Relaxed crystal structures

Hf2NbTl (P4/mmm), relaxed in r2SCAN:
{"group": "P4/mmm", "cell": {"a": 3.533, "c": 6.765}, "sites": [["Hf", "2g", 0, 0, 0.2296], ["Nb", "1c", 0.5, 0.5, 0], ["Tl", "1d", 0.5, 0.5, 0.5]]}

Hf3ZrC2 (R-3m), relaxed in r2SCAN:
{"group": "R-3m", "cell": {"a": 6.579, "c": 16.041}, "sites": [["Hf", "18h", 0.1752, 0.8248, 0.5805], ["Zr", "6c", 0, 0, 0.2466], ["C", "3a", 0, 0, 0], ["C", "9d", 0.5, 0, 0.5]]}

Hf2NbTl (Cmcm), relaxed in r2SCAN:
{"group": "Cmcm", "cell": {"a": 6.601, "b": 10.127, "c": 4.982}, "sites": [["Hf", "8g", 0.2529, 0.8952, 0.25], ["Nb", "4c", 0, 0.632, 0.25], ["Tl", "4c", 0, 0.1528, 0.25]]}
